Relaxed crystal structures

Sr2YBiSe5 (P4/mmm), relaxed in r2SCAN:
{"group": "P4/mmm", "cell": {"a": 4.074, "c": 16.489}, "sites": [["Sr", "2g", 0, 0, 0.2175], ["Y", "1c", 0.5, 0.5, 0], ["Bi", "1d", 0.5, 0.5, 0.5], ["Se", "1a", 0, 0, 0], ["Se", "2g", 0, 0, 0.4015], ["Se", "2h", 0.5, 0.5, 0.1695]]}

Sr2YBiSe5 (Cmc21), relaxed in r2SCAN:
{"group": "Cmc2_1", "cell": {"a": 4.184, "b": 14.164, "c": 18.007}, "sites": [["Sr", "4a", 0, -0.004, 0], ["Sr", "4a", 0, 0.5159, 0.2373], ["Y", "4a", 0, 0.2638, 0.1085], ["Bi", "4a", 0, 0.2733, 0.3835], ["Se", "4a", 0, 0.1758, 0.252], ["Se", "4a", 0, 0.3655, 0.5635], ["Se", "4a", 0, 0.345, 0.9573], ["Se", "4a", 0, 0.1086, 0.6462], ["Se", "4a", 0, 0.0901, 0.8485]]}

Sr2YBiSe5 (Pnma), relaxed in r2SCAN:
{"group": "Pnma", "cell": {"a": 23.393, "b": 4.238, "c": 10.72}, "sites": [["Sr", "4c", 0.0224, 0.25, 0.6768], ["Sr", "4c", 0.7887, 0.25, 0.3128], ["Y", "4c", 0.9145, 0.25, 0.0028], ["Bi", "4c", 0.1321, 0.25, 0.355], ["Se", "4c", 0.1703, 0.75, 0.189], ["Se", "4c", 0.0798, 0.75, 0.5196], ["Se", "4c", 0.9756, 0.75, 0.8636], ["Se", "4c", 0.8702, 0.75, 0.1532], ["Se", "4c", 0.7704, 0.75, 0.5255]]}

Sr2YBiSe5 (Pnma), relaxed in r2SCAN:
{"group": "Pnma", "cell": {"a": 17.989, "b": 4.188, "c": 14.183}, "sites": [["Sr", "4c", -0.0013, 0.25, 0.745], ["Sr", "4c", 0.7662, 0.25, 0.2675], ["Y", "4c", 0.8968, 0.25, 0.0198], ["Bi", "4c", 0.123, 0.25, 0.482], ["Se", "4c", 0.155, 0.75, 0.3429], ["Se", "4c", 0.0657, 0.75, 0.6125], ["Se", "4c", 0.9525, 0.75, 0.897], ["Se", "4c", 0.8574, 0.75, 0.1442], ["Se", "4c", 0.7434, 0.75, 0.4255]]}

Sr2YBiSe5 (Cm), relaxed in r2SCAN:
{"group": "Cm", "cell": {"a": 14.888, "b": 4.247, "c": 10.324, "beta": 119.9}, "sites": [["Y", "2a", 0.8, 0, 0.195], ["Sr", "2a", 0.5998, 0, 0.375], ["Sr", "2a", 0.4111, 0, 0.6158], ["Bi", "2a", 0.2125, 0, 0.8089], ["Se", "2a", 0.382, 0, 0.0951], ["Se", "2a", 0.217, 0, 0.2953], ["Se", "2a", -0.004, 0, 0.4808], ["Se", "2a", 0.7937, 0, 0.6905], ["Se", "2a", 0.6236, 0, 0.9039]]}

Sr2YBiSe5 (C2), relaxed in r2SCAN:
{"group": "C2", "cell": {"a": 7.423, "b": 13.007, "c": 17.365, "beta": 98.09}, "sites": [["Y", "2a", 0, 0.3333, 0], ["Bi", "2a", 0, 0.6712, 0], ["Se", "4c", 0.6826, -0.0019, 0.0936], ["Se", "4c", 0.7124, 0.3264, 0.0963], ["Se", "4c", 0.7024, 0.6781, 0.0959], ["Sr", "4c", 0.4003, 0.0043, 0.2026], ["Sr", "4c", 0.3995, 0.3406, 0.2019], ["Sr", "4c", 0.3991, 0.6594, 0.2026], ["Se", "4c", 0.1137, -0.0023, 0.3098], ["Se", "4c", 0.0896, 0.3257, 0.3083], ["Se", "4c", 0.097, 0.6804, 0.3104], ["Y", "4c", 0.8035, 0.3411, 0.4052], ["Bi", "4c", 0.8038, 0.67, 0.4047], ["Se", "2b", 0, 0.4982, 0.5], ["Se", "2b", 0, 0.8249, 0.5], ["Se", "2b", 0, 0.1909, 0.5]]}

Sr2Y2Se5 (C2/m), no spin, relaxed in r2SCAN:
{"group": "C2/m", "cell": {"a": 7.336, "b": 12.858, "c": 17.313, "beta": 97.75}, "sites": [["Sr", "4i", 0.1005, 0, 0.7968], ["Sr", "8j", 0.1028, 0.3403, 0.7972], ["Y", "4g", 0, 0.1685, 0], ["Y", "8j", 0.2009, 0.1629, 0.594], ["Se", "2c", 0, 0, 0.5], ["Se", "4h", 0, 0.3156, 0.5], ["Se", "4i", 0.181, 0, 0.0925], ["Se", "4i", 0.3865, 0, 0.6865], ["Se", "8j", 0.0908, 0.1776, 0.3107], ["Se", "8j", 0.2067, 0.3241, 0.095]]}

Sr2Y2Se5 (C2/m), no spin, relaxed in r2SCAN:
{"group": "C2/m", "cell": {"a": 14.883, "b": 4.211, "c": 10.217, "beta": 120.52}, "sites": [["Sr", "4i", 0.4059, 0, 0.1277], ["Y", "4i", 0.2011, 0, 0.3017], ["Se", "2a", 0, 0, 0], ["Se", "4i", 0.2156, 0, 0.8011], ["Se", "4i", 0.3776, 0, 0.597]]}

Sr2YBiSe5 (C2/m), relaxed in r2SCAN:
{"group": "C2/m", "cell": {"a": 14.761, "b": 4.257, "c": 20.834, "beta": 120.26}, "sites": [["Sr", "2a", 0, 0, 0], ["Sr", "2c", 0, 0, 0.5], ["Sr", "4i", 0.1957, 0, 0.3899], ["Y", "4i", 0.8052, 0, 0.1004], ["Bi", "4i", 0.3935, 0, 0.292], ["Se", "4i", 0.3858, 0, 0.0444], ["Se", "4i", 0.2185, 0, 0.1435], ["Se", "4i", 0.9825, 0, 0.2443], ["Se", "4i", 0.8033, 0, 0.3443], ["Se", "4i", 0.5994, 0, 0.4458]]}

Sr2YBiSe5 (P-1), relaxed in r2SCAN:
{"group": "P-1", "cell": {"a": 7.655, "b": 8.499, "c": 9.586, "alpha": 102.97, "beta": 81.36, "gamma": 73.61}, "sites": [["Y", "1a", 0, 0, 0], ["Y", "1c", 0, 0.5, 0], ["Bi", "2i", 0.7993, 0.3982, 0.3793], ["Sr", "2i", 0.2055, 0.093, 0.5896], ["Sr", "2i", 0.5958, 0.7924, 0.8092], ["Se", "2i", 0.7304, 0.3445, 0.0996], ["Se", "2i", 0.0856, 0.0602, 0.288], ["Se", "2i", 0.5047, 0.7398, 0.5066], ["Se", "2i", 0.923, 0.4538, 0.7108], ["Se", "2i", 0.2685, 0.1529, 0.9052]]}

Sr2YBiSe5 (P-1), relaxed in r2SCAN:
{"group": "P-1", "cell": {"a": 7.585, "b": 7.417, "c": 12.234, "alpha": 114.31, "beta": 115.57, "gamma": 80.75}, "sites": [["Sr", "1a", 0, 0, 0], ["Sr", "1b", 0, 0, 0.5], ["Sr", "2i", 0.4056, 0.1981, 0.903], ["Bi", "2i", 0.5913, 0.7937, 0.5977], ["Y", "2i", 0.1972, 0.5992, 0.2008], ["Se", "2i", 0.3979, 0.2184, 0.1634], ["Se", "2i", 0.2213, 0.6018, 0.4418], ["Se", "2i", -0.0142, 0.0275, 0.7522], ["Se", "2i", 0.8113, 0.4105, 0.0399], ["Se", "2i", 0.5756, 0.8127, 0.3491]]}

Sr2YBiSe5 (P-1), relaxed in r2SCAN:
{"group": "P-1", "cell": {"a": 7.649, "b": 8.488, "c": 9.601, "alpha": 76.34, "beta": 106.61, "gamma": 106.63}, "sites": [["Y", "2i", -0.0099, 0.2519, -0.002], ["Sr", "2i", 0.5964, 0.339, 0.1903], ["Sr", "2i", 0.2077, 0.4406, 0.4139], ["Bi", "2i", 0.1973, 0.9549, 0.3832], ["Se", "2i", 0.2638, 0.0453, 0.1036], ["Se", "2i", 0.2729, 0.5345, 0.0955], ["Se", "2i", 0.9117, 0.1476, 0.288], ["Se", "2i", 0.9189, 0.6563, 0.2865], ["Se", "2i", 0.5067, 0.2373, 0.4933]]}

Sr2YBiSe5 (C2/m), no spin, relaxed in r2SCAN:
{"group": "C2/m", "cell": {"a": 7.365, "b": 21.434, "c": 7.572, "beta": 108.59}, "sites": [["Sr", "2a", 0, 0, 0], ["Sr", "2d", 0, 0.5, 0.5], ["Sr", "4h", 0, 0.2994, 0.5], ["Bi", "4g", 0, 0.4046, 0], ["Y", "4g", 0, 0.1994, 0], ["Se", "8j", 0.2466, 0.1042, 0.2341], ["Se", "8j", 0.2433, 0.2948, 0.2234], ["Se", "4i", 0.726, 0, 0.2281]]}

Sr2YBiSe5 (P-1), relaxed in r2SCAN:
{"group": "P-1", "cell": {"a": 8.655, "b": 8.561, "c": 18.145, "alpha": 103.3, "beta": 77.44, "gamma": 118.97}, "sites": [["Y", "2i", 0.5421, 0.1923, 0.0964], ["Sr", "2i", 0.0472, 0.713, 0.0948], ["Bi", "2i", 0.5526, 0.7038, 0.1013], ["Sr", "2i", 0.1443, 0.5871, 0.2938], ["Bi", "2i", 0.6485, 0.5919, 0.289], ["Sr", "2i", 0.6465, 0.1014, 0.3021], ["Sr", "2i", 0.7571, -0.0015, 0.5004], ["Y", "2i", 0.7517, 0.5058, 0.5021], ["Se", "2i", 0.2796, 0.0073, -0.0052], ["Se", "2i", 0.2707, 0.5236, -0.005], ["Se", "2i", 0.3719, 0.4049, 0.1934], ["Se", "2i", 0.8273, 0.3976, 0.1969], ["Se", "2i", 0.3625, 0.8984, 0.1912], ["Se", "2i", 0.8245, 0.879, 0.2022], ["Se", "2i", 0.931, 0.7716, 0.4033], ["Se", "2i", 0.4395, 0.7846, 0.4011], ["Se", "2i", 0.9451, 0.3165, 0.4093], ["Se", "2i", 0.4626, 0.3207, 0.4087]]}

Sr2YBiSe5 (C2/m), relaxed in r2SCAN:
{"group": "C2/m", "cell": {"a": 7.363, "b": 21.431, "c": 7.573, "beta": 108.57}, "sites": [["Sr", "2a", 0, 0, 0], ["Sr", "2d", 0, 0.5, 0.5], ["Sr", "4h", 0, 0.2994, 0.5], ["Bi", "4g", 0, 0.4047, 0], ["Y", "4g", 0, 0.1994, 0], ["Se", "8j", 0.2464, 0.1042, 0.234], ["Se", "8j", 0.2433, 0.2947, 0.2236], ["Se", "4i", 0.7263, 0, 0.2283]]}

Sr2YBiSe5 (C2/m), relaxed in r2SCAN:
{"group": "C2/m", "cell": {"a": 22.825, "b": 4.256, "c": 12.126, "beta": 103.88}, "sites": [["Sr", "2a", 0, 0, 0], ["Sr", "2c", 0, 0, 0.5], ["Sr", "4i", 0.1969, 0, 0.108], ["Bi", "4i", 0.4016, 0, 0.2003], ["Y", "4i", 0.8018, 0, 0.4099], ["Se", "4i", 0.5999, 0, 0.0382], ["Se", "4i", 0.7991, 0, 0.1616], ["Se", "4i", 0.9876, 0, 0.245], ["Se", "4i", 0.2158, 0, 0.3668], ["Se", "4i", 0.3942, 0, 0.4468]]}

Sr2YBiSe5 (C2/m), relaxed in r2SCAN+rVV10:
{"group": "C2/m", "cell": {"a": 7.32, "b": 21.306, "c": 7.524, "beta": 108.61}, "sites": [["Sr", "2a", 0, 0, 0], ["Sr", "2d", 0, 0.5, 0.5], ["Sr", "4h", 0, 0.2993, 0.5], ["Bi", "4g", 0, 0.4048, 0], ["Y", "4g", 0, 0.1993, 0], ["Se", "8j", 0.2456, 0.1041, 0.2356], ["Se", "8j", 0.2438, 0.2954, 0.2246], ["Se", "4i", 0.7293, 0, 0.2311]]}

Sr2YBiSe5 (Pnma), relaxed in r2SCAN+rVV10:
{"group": "Pnma", "cell": {"a": 17.825, "b": 4.171, "c": 14.105}, "sites": [["Sr", "4c", -0.0011, 0.25, 0.7459], ["Sr", "4c", 0.7649, 0.25, 0.2691], ["Y", "4c", 0.8962, 0.25, 0.0204], ["Bi", "4c", 0.1201, 0.25, 0.4794], ["Se", "4c", 0.1549, 0.75, 0.3412], ["Se", "4c", 0.0629, 0.75, 0.6107], ["Se", "4c", 0.9513, 0.75, 0.8966], ["Se", "4c", 0.8562, 0.75, 0.1451], ["Se", "4c", 0.7448, 0.75, 0.4272]]}

Sr2YBiSe5 (C2/m), relaxed in r2SCAN:
{"group": "C2/m", "cell": {"a": 36.3, "b": 4.253, "c": 7.435, "beta": 94.74}, "sites": [["Sr", "4i", 0.0508, 0, 0.3533], ["Sr", "4i", 0.1524, 0, 0.056], ["Y", "4i", 0.2473, 0, 0.7413], ["Bi", "4i", 0.4466, 0, 0.1438], ["Se", "2a", 0, 0, 0], ["Se", "2d", 0, 0.5, 0.5], ["Se", "4i", 0.096, 0, 0.7198], ["Se", "4i", 0.2094, 0, 0.3891], ["Se", "4i", 0.294, 0, 0.0868], ["Se", "4i", 0.4012, 0, 0.8159]]}
